Relaxed structures from a DFT study of these cases:
- a 2-atom Ag cluster on TiN(111), with a full layer of O in the places of the next N
- a single Ag adatom on TiN(111), with a full layer of O in the places of the next N
- a 3-atom Ag cluster on TiN(111), with a full layer of O in the places of the next N
- a 4-atom Ag cluster on TiN(111), with a full layer of O in the places of the next N
- a 5-atom Ag cluster on TiN(111), with a full layer of O in the places of the next N
- a 6-atom Ag cluster on TiN(111), with a full layer of O in the places of the next N

They can include metastable forms and reference structures, such as a clean host or a free molecule. Learned potentials proposed many of the starting structures, and made any amorphous part.

A slab (Ag4N36O24Ti48), relaxed in PBEsol with the first 48 atoms held:
112
Lattice="10.3475 0 0 -5.1737 8.9612 0 0 0 27.7" pbc="T T F"
O 1.725 0 2
O 6.898 0 2
O -0.862 1.494 2
O 4.311 1.494 2
O 1.725 2.987 2
O 6.898 2.987 2
O -0.862 4.481 2
O 4.311 4.481 2
O -3.449 5.974 2
O 1.725 5.974 2
O -0.862 7.468 2
O 4.311 7.468 2
Ti 3.449 0 2.95
Ti 8.623 0 2.95
Ti 0.862 1.494 2.95
Ti 6.036 1.494 2.95
Ti -1.725 2.987 2.95
Ti 3.449 2.987 2.95
Ti 0.862 4.481 2.95
Ti 6.036 4.481 2.95
Ti -1.725 5.974 2.95
Ti 3.449 5.974 2.95
Ti -4.312 7.468 2.95
Ti 0.862 7.468 2.95
N 0 0 4.17
N 5.174 0 4.17
N 2.587 1.494 4.17
N 7.761 1.494 4.17
N 0 2.987 4.17
N 5.174 2.987 4.17
N -2.587 4.481 4.17
N 2.587 4.481 4.17
N 0 5.974 4.17
N 5.174 5.974 4.17
N -2.587 7.468 4.17
N 2.587 7.468 4.17
Ti 1.725 0 5.389
Ti 6.898 0 5.389
Ti -0.862 1.494 5.389
Ti 4.311 1.494 5.389
Ti 1.725 2.987 5.389
Ti 6.898 2.987 5.389
Ti -0.862 4.481 5.389
Ti 4.311 4.481 5.389
Ti -3.449 5.974 5.389
Ti 1.725 5.974 5.389
Ti -0.862 7.468 5.389
Ti 4.311 7.468 5.389
N 3.453 0 6.596
N 8.619 0.004 6.589
N 0.867 1.496 6.59
N 6.035 1.497 6.599
N -1.727 2.991 6.596
N 3.453 2.986 6.6
N 0.864 4.484 6.599
N 6.033 4.478 6.6
N -1.723 5.972 6.599
N 3.447 5.971 6.597
N 0.859 7.468 6.598
N 6.036 7.463 6.59
Ti 5.176 0.005 7.815
Ti 10.346 0 7.781
Ti 2.59 1.492 7.803
Ti 7.76 1.497 7.804
Ti 0.001 2.986 7.795
Ti 5.173 2.987 7.828
Ti 2.59 4.476 7.815
Ti 7.754 4.481 7.814
Ti 0.001 5.974 7.81
Ti 5.172 5.972 7.804
Ti -2.589 7.467 7.795
Ti 2.587 7.471 7.796
N 1.739 0.003 9
N 6.882 0 9.025
N 4.311 1.498 9.044
N 9.476 1.506 9.001
N 1.731 3.001 9.026
N 6.895 2.986 9.045
N -0.859 4.484 9.035
N 4.314 4.478 9.044
N -3.441 5.962 9.026
N 1.719 5.975 9.034
N -0.86 7.463 9.034
N 4.307 7.454 9
Ti 0.85 1.511 10.148
Ti -4.291 7.469 10.147
Ti 3.439 8.941 10.145
Ti -1.73 3.004 10.24
Ti 3.435 5.963 10.236
Ti -1.707 8.956 10.237
Ti 6.033 1.499 10.264
Ti 3.454 2.988 10.266
Ti 0.854 4.47 10.275
Ti 6.033 4.475 10.264
Ti -1.732 5.986 10.273
Ti 0.876 7.468 10.275
O 0.002 0.001 11.16
O 0.001 2.967 11.216
O 5.172 2.987 11.225
O -2.583 4.487 11.212
O 2.579 4.48 11.212
O 0 5.974 11.206
O -2.605 7.477 11.216
O 2.603 7.479 11.217
O 0.003 8.955 11.213
O 2.554 1.467 11.284
O 7.799 1.482 11.286
O 5.165 6.015 11.285
Ag 1.389 0.827 13.104
Ag 8.924 0.773 13.103
Ag 5.199 7.316 13.11
Ag 5.172 8.945 15.213

A slab (Ag4N36O24Ti48), relaxed in RPBE with the first 48 atoms held:
112
Lattice="10.3475 0 0 -5.1737 8.9612 0 0 0 27.7" pbc="T T F"
O 1.725 0 2
O 6.898 0 2
O -0.862 1.494 2
O 4.311 1.494 2
O 1.725 2.987 2
O 6.898 2.987 2
O -0.862 4.481 2
O 4.311 4.481 2
O -3.449 5.974 2
O 1.725 5.974 2
O -0.862 7.468 2
O 4.311 7.468 2
Ti 3.449 0 2.95
Ti 8.623 0 2.95
Ti 0.862 1.494 2.95
Ti 6.036 1.494 2.95
Ti -1.725 2.987 2.95
Ti 3.449 2.987 2.95
Ti 0.862 4.481 2.95
Ti 6.036 4.481 2.95
Ti -1.725 5.974 2.95
Ti 3.449 5.974 2.95
Ti -4.312 7.468 2.95
Ti 0.862 7.468 2.95
N 0 0 4.17
N 5.174 0 4.17
N 2.587 1.494 4.17
N 7.761 1.494 4.17
N 0 2.987 4.17
N 5.174 2.987 4.17
N -2.587 4.481 4.17
N 2.587 4.481 4.17
N 0 5.974 4.17
N 5.174 5.974 4.17
N -2.587 7.468 4.17
N 2.587 7.468 4.17
Ti 1.725 0 5.389
Ti 6.898 0 5.389
Ti -0.862 1.494 5.389
Ti 4.311 1.494 5.389
Ti 1.725 2.987 5.389
Ti 6.898 2.987 5.389
Ti -0.862 4.481 5.389
Ti 4.311 4.481 5.389
Ti -3.449 5.974 5.389
Ti 1.725 5.974 5.389
Ti -0.862 7.468 5.389
Ti 4.311 7.468 5.389
N 3.447 0 6.644
N 0.866 1.493 6.642
N 6.033 1.497 6.636
N -1.72 2.989 6.636
N 3.449 2.991 6.645
N 0.865 4.48 6.645
N 6.035 4.484 6.642
N -1.723 5.976 6.644
N 3.447 5.972 6.645
N -4.31 7.466 6.644
N 0.86 7.465 6.642
N 3.448 8.957 6.636
Ti 5.176 0.004 7.872
Ti 10.344 0 7.872
Ti 2.588 1.499 7.89
Ti 7.761 1.494 7.859
Ti 0.002 2.984 7.878
Ti 5.175 2.99 7.878
Ti -2.585 4.477 7.872
Ti 2.587 4.481 7.905
Ti 0.003 5.97 7.89
Ti 5.168 5.973 7.89
Ti -2.587 7.468 7.886
Ti 2.583 7.468 7.878
N -0.85 1.496 9.11
N 4.299 1.493 9.134
N 1.725 2.991 9.15
N 6.89 2.997 9.11
N -0.856 4.492 9.134
N 4.308 4.48 9.149
N -3.446 5.979 9.141
N 1.727 5.972 9.149
N -0.868 7.469 9.141
N 4.318 7.457 9.134
N 1.721 8.95 9.11
N -3.447 8.956 9.141
Ti 8.637 0.005 10.292
Ti 6.033 1.48 10.292
Ti 8.612 2.997 10.292
Ti 3.465 0 10.411
Ti 0.88 1.491 10.37
Ti 3.451 2.993 10.399
Ti 0.867 4.477 10.4
Ti 6.029 4.497 10.369
Ti -1.733 5.961 10.412
Ti 3.443 5.973 10.4
Ti -4.319 7.482 10.412
Ti 0.851 7.454 10.37
O 5.187 0.009 11.381
O 10.333 0.007 11.381
O 2.591 1.488 11.381
O 7.761 1.494 11.351
O -0.031 2.961 11.449
O 5.212 2.974 11.449
O 2.587 4.481 11.393
O 7.762 4.464 11.381
O -0.007 5.974 11.381
O 5.177 5.981 11.381
O -2.587 7.468 11.375
O 2.579 7.508 11.449
Ag -1.117 2.338 13.448
Ag 6.296 2.347 13.448
Ag 2.582 8.761 13.447
Ag 7.761 1.494 15.632

A slab (Ag4N36O24Ti48), relaxed in PBEsol with the first 48 atoms held:
112
Lattice="10.3475 0 0 -5.1737 8.9612 0 0 0 27.7" pbc="T T F"
O 1.725 0 2
O 6.898 0 2
O -0.862 1.494 2
O 4.311 1.494 2
O 1.725 2.987 2
O 6.898 2.987 2
O -0.862 4.481 2
O 4.311 4.481 2
O -3.449 5.974 2
O 1.725 5.974 2
O -0.862 7.468 2
O 4.311 7.468 2
Ti 3.449 0 2.95
Ti 8.623 0 2.95
Ti 0.862 1.494 2.95
Ti 6.036 1.494 2.95
Ti -1.725 2.987 2.95
Ti 3.449 2.987 2.95
Ti 0.862 4.481 2.95
Ti 6.036 4.481 2.95
Ti -1.725 5.974 2.95
Ti 3.449 5.974 2.95
Ti -4.312 7.468 2.95
Ti 0.862 7.468 2.95
N 0 0 4.17
N 5.174 0 4.17
N 2.587 1.494 4.17
N 7.761 1.494 4.17
N 0 2.987 4.17
N 5.174 2.987 4.17
N -2.587 4.481 4.17
N 2.587 4.481 4.17
N 0 5.974 4.17
N 5.174 5.974 4.17
N -2.587 7.468 4.17
N 2.587 7.468 4.17
Ti 1.725 0 5.389
Ti 6.898 0 5.389
Ti -0.862 1.494 5.389
Ti 4.311 1.494 5.389
Ti 1.725 2.987 5.389
Ti 6.898 2.987 5.389
Ti -0.862 4.481 5.389
Ti 4.311 4.481 5.389
Ti -3.449 5.974 5.389
Ti 1.725 5.974 5.389
Ti -0.862 7.468 5.389
Ti 4.311 7.468 5.389
N 3.446 0 6.598
N 0.866 1.494 6.596
N 6.032 1.497 6.59
N -1.72 2.99 6.59
N 3.448 2.991 6.6
N 0.866 4.48 6.599
N 6.034 4.484 6.596
N -1.723 5.977 6.598
N 3.446 5.971 6.6
N -4.31 7.465 6.598
N 0.86 7.464 6.596
N 3.449 8.956 6.59
Ti 5.174 0.002 7.795
Ti 10.346 -0.001 7.795
Ti 2.589 1.499 7.814
Ti 7.761 1.494 7.78
Ti 0.003 2.986 7.804
Ti 5.173 2.991 7.804
Ti -2.585 4.48 7.795
Ti 2.587 4.481 7.829
Ti 0.004 5.97 7.814
Ti 5.168 5.974 7.814
Ti -2.587 7.468 7.81
Ti 2.584 7.466 7.804
N -0.848 1.496 9
N 4.297 1.493 9.026
N 1.725 2.991 9.045
N 6.889 2.998 9
N -0.856 4.494 9.026
N 4.308 4.479 9.045
N -3.446 5.979 9.034
N 1.728 5.972 9.045
N -0.868 7.469 9.034
N 4.319 7.456 9.026
N 1.719 8.948 9
N -3.447 8.956 9.034
Ti 8.645 0 10.149
Ti 6.025 1.475 10.149
Ti -1.736 3.006 10.149
Ti 0.882 1.488 10.235
Ti 6.031 4.501 10.235
Ti 0.847 7.453 10.235
Ti 3.464 -0.001 10.274
Ti 3.447 2.993 10.265
Ti 0.868 4.48 10.265
Ti -1.733 5.962 10.275
Ti 3.446 5.969 10.265
Ti -4.318 7.481 10.275
O 5.192 0.011 11.216
O 10.329 0.01 11.216
O 2.591 1.487 11.213
O 7.761 1.494 11.158
O 2.587 4.481 11.225
O 7.761 4.46 11.216
O -0.008 5.974 11.213
O 5.178 5.981 11.213
O -2.587 7.468 11.206
O -0.032 2.958 11.284
O 5.215 2.974 11.284
O 2.578 7.51 11.284
Ag -1.169 2.291 13.102
Ag 6.36 2.325 13.103
Ag 2.564 8.828 13.103
Ag 7.759 1.495 15.214

A slab (Ag5N36O24Ti48), relaxed in r2SCAN+rVV10 with the first 48 atoms held:
113
Lattice="10.3475 0 0 -5.1737 8.9612 0 0 0 27.7" pbc="T T F"
O 1.725 0 2
O 6.898 0 2
O -0.862 1.494 2
O 4.311 1.494 2
O 1.725 2.987 2
O 6.898 2.987 2
O -0.862 4.481 2
O 4.311 4.481 2
O -3.449 5.974 2
O 1.725 5.974 2
O -0.862 7.468 2
O 4.311 7.468 2
Ti 3.449 0 2.95
Ti 8.623 0 2.95
Ti 0.862 1.494 2.95
Ti 6.036 1.494 2.95
Ti -1.725 2.987 2.95
Ti 3.449 2.987 2.95
Ti 0.862 4.481 2.95
Ti 6.036 4.481 2.95
Ti -1.725 5.974 2.95
Ti 3.449 5.974 2.95
Ti -4.312 7.468 2.95
Ti 0.862 7.468 2.95
N 0 0 4.17
N 5.174 0 4.17
N 2.587 1.494 4.17
N 7.761 1.494 4.17
N 0 2.987 4.17
N 5.174 2.987 4.17
N -2.587 4.481 4.17
N 2.587 4.481 4.17
N 0 5.974 4.17
N 5.174 5.974 4.17
N -2.587 7.468 4.17
N 2.587 7.468 4.17
Ti 1.725 0 5.389
Ti 6.898 0 5.389
Ti -0.862 1.494 5.389
Ti 4.311 1.494 5.389
Ti 1.725 2.987 5.389
Ti 6.898 2.987 5.389
Ti -0.862 4.481 5.389
Ti 4.311 4.481 5.389
Ti -3.449 5.974 5.389
Ti 1.725 5.974 5.389
Ti -0.862 7.468 5.389
Ti 4.311 7.468 5.389
N 8.625 -0.001 6.608
N 0.864 1.494 6.611
N 6.037 1.495 6.606
N -1.721 2.987 6.609
N 3.448 2.988 6.609
N 0.863 4.481 6.612
N 6.033 4.48 6.609
N -1.725 5.972 6.611
N 3.449 5.975 6.612
N 0.864 7.468 6.607
N 6.035 7.464 6.61
N -1.726 8.96 6.606
Ti 5.172 0 7.823
Ti 2.592 1.491 7.827
Ti 7.765 1.494 7.817
Ti 0.002 2.986 7.827
Ti 5.171 2.985 7.825
Ti 2.591 4.479 7.83
Ti 7.756 4.476 7.821
Ti 0.002 5.978 7.822
Ti 5.173 5.969 7.833
Ti -2.59 7.468 7.819
Ti 2.587 7.469 7.825
Ti -5.169 8.958 7.826
N 4.303 1.499 9.047
N 1.73 8.952 9.046
N 1.72 -0.001 9.062
N -0.861 1.5 9.059
N 1.722 2.991 9.067
N 6.905 2.996 9.056
N -0.859 4.475 9.062
N 4.314 4.485 9.07
N 1.726 5.97 9.07
N 6.896 5.971 9.062
N -0.864 7.459 9.051
N 4.309 7.463 9.063
Ti 6.028 1.484 10.203
Ti -1.715 8.957 10.235
Ti 8.627 0.011 10.262
Ti 0.853 1.492 10.293
Ti 3.455 2.998 10.268
Ti 8.617 2.982 10.312
Ti 0.866 4.485 10.323
Ti 6.029 4.481 10.304
Ti -1.728 5.962 10.271
Ti 3.451 5.974 10.305
Ti 0.847 7.469 10.279
Ti 6.023 7.47 10.289
O 0 2.991 11.245
O -0.007 5.977 11.248
O -5.172 8.96 11.247
O 0 8.958 11.229
O 2.589 1.504 11.284
O 7.755 1.496 11.256
O 5.186 2.97 11.301
O 2.584 4.482 11.252
O 7.761 4.475 11.253
O 5.177 5.974 11.255
O -2.591 7.449 11.272
O 2.584 7.49 11.294
Ag 5.985 1.774 13.239
Ag 3.197 1.148 13.443
Ag 2.215 8.469 13.419
Ag -2.208 7.479 13.554
Ag -0.117 8.703 14.769

A slab (Ag5N36O24Ti48), relaxed in r2SCAN+rVV10 with the first 48 atoms held:
113
Lattice="10.3475 0 0 -5.1737 8.9612 0 0 0 27.7" pbc="T T F"
O 1.725 0 2
O 6.898 0 2
O -0.862 1.494 2
O 4.311 1.494 2
O 1.725 2.987 2
O 6.898 2.987 2
O -0.862 4.481 2
O 4.311 4.481 2
O -3.449 5.974 2
O 1.725 5.974 2
O -0.862 7.468 2
O 4.311 7.468 2
Ti 3.449 0 2.95
Ti 8.623 0 2.95
Ti 0.862 1.494 2.95
Ti 6.036 1.494 2.95
Ti -1.725 2.987 2.95
Ti 3.449 2.987 2.95
Ti 0.862 4.481 2.95
Ti 6.036 4.481 2.95
Ti -1.725 5.974 2.95
Ti 3.449 5.974 2.95
Ti -4.312 7.468 2.95
Ti 0.862 7.468 2.95
N 0 0 4.17
N 5.174 0 4.17
N 2.587 1.494 4.17
N 7.761 1.494 4.17
N 0 2.987 4.17
N 5.174 2.987 4.17
N -2.587 4.481 4.17
N 2.587 4.481 4.17
N 0 5.974 4.17
N 5.174 5.974 4.17
N -2.587 7.468 4.17
N 2.587 7.468 4.17
Ti 1.725 0 5.389
Ti 6.898 0 5.389
Ti -0.862 1.494 5.389
Ti 4.311 1.494 5.389
Ti 1.725 2.987 5.389
Ti 6.898 2.987 5.389
Ti -0.862 4.481 5.389
Ti 4.311 4.481 5.389
Ti -3.449 5.974 5.389
Ti 1.725 5.974 5.389
Ti -0.862 7.468 5.389
Ti 4.311 7.468 5.389
N 3.45 0.001 6.612
N 8.62 -0.001 6.61
N 0.863 1.492 6.611
N 6.035 1.494 6.612
N 3.451 2.988 6.606
N 8.622 2.984 6.609
N 0.861 4.48 6.606
N 6.039 4.48 6.608
N -1.723 5.975 6.611
N 3.45 5.976 6.607
N -4.308 7.468 6.608
N 0.861 7.469 6.61
Ti 2.592 1.5 7.821
Ti 7.761 1.49 7.834
Ti -0.004 2.987 7.818
Ti 5.173 2.991 7.823
Ti -2.58 4.477 7.825
Ti 2.586 4.481 7.821
Ti 0.006 5.974 7.826
Ti 5.18 5.977 7.816
Ti -2.585 7.468 7.829
Ti 2.583 7.466 7.826
Ti 0.004 8.959 7.831
Ti 5.171 8.954 7.817
N 1.725 2.98 9.048
N 4.316 4.472 9.045
N 1.717 5.981 9.048
N 6.9 0.004 9.071
N 4.313 1.491 9.071
N 9.481 1.491 9.059
N 6.898 2.982 9.062
N -0.868 4.479 9.062
N -3.447 5.982 9.058
N -0.864 7.472 9.068
N 4.318 7.477 9.057
N -3.446 8.956 9.061
Ti 0.873 4.478 10.229
Ti 3.445 5.963 10.205
Ti 3.451 0.004 10.322
Ti 8.617 0.003 10.301
Ti 0.857 1.481 10.258
Ti 6.037 1.495 10.304
Ti 3.434 2.987 10.286
Ti 8.612 2.992 10.301
Ti 6.044 4.49 10.253
Ti -1.733 5.974 10.289
Ti 0.865 7.481 10.276
Ti 6.029 7.462 10.318
O -2.584 4.479 11.249
O 2.588 4.476 11.229
O -2.589 7.472 11.246
O 5.17 0.002 11.252
O 2.577 1.5 11.252
O 7.765 1.496 11.255
O -0.002 2.968 11.265
O 5.169 3.014 11.293
O 0.002 5.982 11.289
O 5.171 5.975 11.254
O 2.597 7.454 11.301
O -5.172 8.957 11.254
Ag 3.295 6.303 13.251
Ag 4.818 4.115 13.376
Ag 0.538 5.406 13.414
Ag 0.602 2.762 13.529
Ag 2.518 4.212 14.781

A slab (Ag5N36O24Ti48), relaxed in r2SCAN+rVV10 with the first 48 atoms held:
113
Lattice="10.3475 0 0 -5.1737 8.9612 0 0 0 27.7" pbc="T T F"
O 1.725 0 2
O 6.898 0 2
O -0.862 1.494 2
O 4.311 1.494 2
O 1.725 2.987 2
O 6.898 2.987 2
O -0.862 4.481 2
O 4.311 4.481 2
O -3.449 5.974 2
O 1.725 5.974 2
O -0.862 7.468 2
O 4.311 7.468 2
Ti 3.449 0 2.95
Ti 8.623 0 2.95
Ti 0.862 1.494 2.95
Ti 6.036 1.494 2.95
Ti -1.725 2.987 2.95
Ti 3.449 2.987 2.95
Ti 0.862 4.481 2.95
Ti 6.036 4.481 2.95
Ti -1.725 5.974 2.95
Ti 3.449 5.974 2.95
Ti -4.312 7.468 2.95
Ti 0.862 7.468 2.95
N 0 0 4.17
N 5.174 0 4.17
N 2.587 1.494 4.17
N 7.761 1.494 4.17
N 0 2.987 4.17
N 5.174 2.987 4.17
N -2.587 4.481 4.17
N 2.587 4.481 4.17
N 0 5.974 4.17
N 5.174 5.974 4.17
N -2.587 7.468 4.17
N 2.587 7.468 4.17
Ti 1.725 0 5.389
Ti 6.898 0 5.389
Ti -0.862 1.494 5.389
Ti 4.311 1.494 5.389
Ti 1.725 2.987 5.389
Ti 6.898 2.987 5.389
Ti -0.862 4.481 5.389
Ti 4.311 4.481 5.389
Ti -3.449 5.974 5.389
Ti 1.725 5.974 5.389
Ti -0.862 7.468 5.389
Ti 4.311 7.468 5.389
N 3.448 -0.001 6.607
N 8.622 0.001 6.61
N 0.859 1.492 6.608
N 6.035 1.494 6.609
N -1.726 2.988 6.609
N 3.447 2.984 6.607
N 0.863 4.48 6.607
N 6.036 4.479 6.607
N -1.722 5.974 6.607
N 3.45 5.974 6.606
N 0.865 7.469 6.608
N 6.035 7.466 6.606
Ti 5.171 0 7.817
Ti 2.582 1.489 7.82
Ti 7.758 1.496 7.816
Ti 0 2.988 7.818
Ti 5.168 2.988 7.823
Ti -2.587 4.485 7.823
Ti 2.589 4.48 7.812
Ti 0.004 5.975 7.82
Ti 5.174 5.973 7.821
Ti -2.589 7.464 7.812
Ti 2.592 7.463 7.823
Ti 5.174 8.954 7.823
N 1.726 0.006 9.056
N 6.898 0 9.065
N -0.863 1.493 9.066
N 4.318 1.493 9.057
N 1.722 2.984 9.057
N 6.901 2.981 9.062
N -0.866 4.474 9.057
N 4.31 4.479 9.055
N -3.448 5.974 9.054
N 1.718 5.975 9.056
N -0.859 7.468 9.057
N 4.307 7.474 9.055
Ti 3.446 5.981 10.237
Ti -4.315 7.474 10.238
Ti 3.454 0.013 10.27
Ti 0.864 1.492 10.315
Ti 6.033 1.498 10.314
Ti -1.726 2.993 10.314
Ti 3.454 2.979 10.269
Ti 0.849 4.483 10.27
Ti 6.041 4.472 10.271
Ti -1.719 5.966 10.269
Ti 0.864 7.466 10.316
Ti 3.454 8.955 10.312
O 2.582 1.493 11.242
O 7.761 1.493 11.237
O 0.002 2.985 11.239
O 5.168 2.992 11.24
O -2.589 4.488 11.24
O 0.002 5.978 11.242
O 2.586 7.465 11.241
O -5.172 8.96 11.241
O 0 8.958 11.239
O 2.574 4.472 11.268
O 5.176 5.97 11.275
O -2.573 7.474 11.268
Ag 2.82 4.608 13.492
Ag 5.178 5.972 13.509
Ag -2.803 7.323 13.492
Ag 3.948 5.254 15.758
Ag 6.422 6.663 15.758

A slab (Ag5N36O24Ti48), relaxed in r2SCAN+rVV10 with the first 48 atoms held:
113
Lattice="10.3475 0 0 -5.1737 8.9612 0 0 0 27.7" pbc="T T F"
O 1.725 0 2
O 6.898 0 2
O -0.862 1.494 2
O 4.311 1.494 2
O 1.725 2.987 2
O 6.898 2.987 2
O -0.862 4.481 2
O 4.311 4.481 2
O -3.449 5.974 2
O 1.725 5.974 2
O -0.862 7.468 2
O 4.311 7.468 2
Ti 3.449 0 2.95
Ti 8.623 0 2.95
Ti 0.862 1.494 2.95
Ti 6.036 1.494 2.95
Ti -1.725 2.987 2.95
Ti 3.449 2.987 2.95
Ti 0.862 4.481 2.95
Ti 6.036 4.481 2.95
Ti -1.725 5.974 2.95
Ti 3.449 5.974 2.95
Ti -4.312 7.468 2.95
Ti 0.862 7.468 2.95
N 0 0 4.17
N 5.174 0 4.17
N 2.587 1.494 4.17
N 7.761 1.494 4.17
N 0 2.987 4.17
N 5.174 2.987 4.17
N -2.587 4.481 4.17
N 2.587 4.481 4.17
N 0 5.974 4.17
N 5.174 5.974 4.17
N -2.587 7.468 4.17
N 2.587 7.468 4.17
Ti 1.725 0 5.389
Ti 6.898 0 5.389
Ti -0.862 1.494 5.389
Ti 4.311 1.494 5.389
Ti 1.725 2.987 5.389
Ti 6.898 2.987 5.389
Ti -0.862 4.481 5.389
Ti 4.311 4.481 5.389
Ti -3.449 5.974 5.389
Ti 1.725 5.974 5.389
Ti -0.862 7.468 5.389
Ti 4.311 7.468 5.389
N 8.624 0.001 6.608
N 0.864 1.494 6.606
N 6.039 1.493 6.607
N -1.722 2.989 6.608
N 3.449 2.986 6.606
N 0.862 4.482 6.61
N 6.035 4.481 6.608
N -1.726 5.976 6.61
N 3.447 5.973 6.608
N 0.861 7.47 6.61
N 6.035 7.465 6.607
N -1.724 8.96 6.608
Ti 0.005 0 7.813
Ti 5.175 0.006 7.829
Ti 2.587 1.495 7.824
Ti 7.765 1.498 7.821
Ti 0.004 2.984 7.823
Ti 5.171 2.984 7.814
Ti 2.588 4.474 7.822
Ti 7.759 4.481 7.817
Ti -0.001 5.979 7.815
Ti 5.17 5.973 7.823
Ti -2.594 7.471 7.828
Ti 2.587 7.47 7.817
N 4.315 1.492 9.058
N 9.478 1.497 9.055
N 1.721 2.996 9.053
N 6.903 2.986 9.059
N -0.862 4.481 9.065
N 4.313 4.488 9.055
N -3.443 5.977 9.059
N 1.724 5.975 9.065
N -0.859 7.463 9.065
N 4.311 7.464 9.059
N -3.449 8.957 9.058
N 1.72 8.957 9.059
Ti 0.861 1.496 10.229
Ti 3.449 2.991 10.231
Ti 8.609 -0.001 10.26
Ti 6.041 1.49 10.28
Ti -1.722 2.987 10.323
Ti 0.868 4.474 10.307
Ti 6.045 4.494 10.261
Ti -1.726 5.981 10.31
Ti 3.45 5.971 10.317
Ti -4.307 7.462 10.286
Ti 0.859 7.472 10.319
Ti -1.721 8.958 10.279
O 5.175 0.005 11.241
O 7.77 1.498 11.244
O 0 2.985 11.243
O -2.584 4.478 11.238
O 2.589 4.48 11.243
O 0.002 5.974 11.236
O 5.167 5.969 11.245
O -2.592 7.471 11.241
O 2.588 7.466 11.238
O 2.587 1.495 11.275
O 5.187 2.998 11.268
O 5.158 8.955 11.268
Ag 0.002 0.513 13.457
Ag 2.385 1.841 13.481
Ag 4.731 3.233 13.459
Ag 0.929 1.513 15.685
Ag 3.402 2.93 15.687

A slab (Ag5N36O24Ti48), relaxed in r2SCAN+rVV10 with the first 48 atoms held:
113
Lattice="10.3475 0 0 -5.1737 8.9612 0 0 0 27.7" pbc="T T F"
O 1.725 0 2
O 6.898 0 2
O -0.862 1.494 2
O 4.311 1.494 2
O 1.725 2.987 2
O 6.898 2.987 2
O -0.862 4.481 2
O 4.311 4.481 2
O -3.449 5.974 2
O 1.725 5.974 2
O -0.862 7.468 2
O 4.311 7.468 2
Ti 3.449 0 2.95
Ti 8.623 0 2.95
Ti 0.862 1.494 2.95
Ti 6.036 1.494 2.95
Ti -1.725 2.987 2.95
Ti 3.449 2.987 2.95
Ti 0.862 4.481 2.95
Ti 6.036 4.481 2.95
Ti -1.725 5.974 2.95
Ti 3.449 5.974 2.95
Ti -4.312 7.468 2.95
Ti 0.862 7.468 2.95
N 0 0 4.17
N 5.174 0 4.17
N 2.587 1.494 4.17
N 7.761 1.494 4.17
N 0 2.987 4.17
N 5.174 2.987 4.17
N -2.587 4.481 4.17
N 2.587 4.481 4.17
N 0 5.974 4.17
N 5.174 5.974 4.17
N -2.587 7.468 4.17
N 2.587 7.468 4.17
Ti 1.725 0 5.389
Ti 6.898 0 5.389
Ti -0.862 1.494 5.389
Ti 4.311 1.494 5.389
Ti 1.725 2.987 5.389
Ti 6.898 2.987 5.389
Ti -0.862 4.481 5.389
Ti 4.311 4.481 5.389
Ti -3.449 5.974 5.389
Ti 1.725 5.974 5.389
Ti -0.862 7.468 5.389
Ti 4.311 7.468 5.389
N 8.622 -0.001 6.612
N 0.858 1.494 6.61
N 6.04 1.492 6.609
N -1.726 2.99 6.608
N 3.449 2.988 6.603
N 0.86 4.482 6.612
N 6.039 4.485 6.61
N -1.723 5.975 6.612
N 3.45 5.977 6.612
N -4.313 7.471 6.608
N 0.866 7.462 6.61
N -1.725 8.957 6.608
Ti 2.59 1.496 7.806
Ti 7.771 1.5 7.83
Ti -0.009 2.987 7.825
Ti 5.172 2.987 7.806
Ti -2.583 4.482 7.836
Ti 2.588 4.48 7.814
Ti 0.001 5.975 7.837
Ti 5.18 5.983 7.825
Ti -2.597 7.464 7.83
Ti 2.587 7.468 7.837
Ti 0.004 8.955 7.81
Ti 5.171 8.959 7.835
N 4.312 1.493 9.032
N 1.722 2.994 9.047
N 4.307 4.487 9.047
N 9.474 1.494 9.069
N 6.907 2.986 9.05
N -0.862 4.481 9.075
N -3.444 5.984 9.069
N 1.724 5.976 9.069
N -0.856 7.461 9.064
N 4.311 7.469 9.075
N -3.452 8.953 9.05
N 1.728 8.953 9.064
Ti 0.851 1.481 10.235
Ti 6.039 1.487 10.241
Ti 6.054 4.486 10.237
Ti -1.717 8.956 10.242
Ti 8.633 0.006 10.316
Ti -1.711 2.993 10.309
Ti 3.447 2.991 10.278
Ti 0.86 4.492 10.291
Ti -1.734 5.97 10.313
Ti 3.442 5.981 10.289
Ti 0.859 7.475 10.333
Ti 6.026 7.458 10.309
O 5.17 0.006 11.24
O 2.599 1.503 11.196
O 5.159 2.982 11.196
O 0.01 0.006 11.259
O 7.735 1.511 11.299
O 0.027 2.98 11.296
O 2.6 4.458 11.253
O 7.75 4.474 11.259
O 5.166 5.947 11.296
O 0.004 5.979 11.252
O -2.59 7.499 11.299
O 2.58 7.468 11.252
Ag 1.278 2.317 13.396
Ag 6.482 2.269 13.427
Ag 5.092 4.525 13.397
Ag -2.632 8.949 13.424
Ag 3.872 2.233 14.222
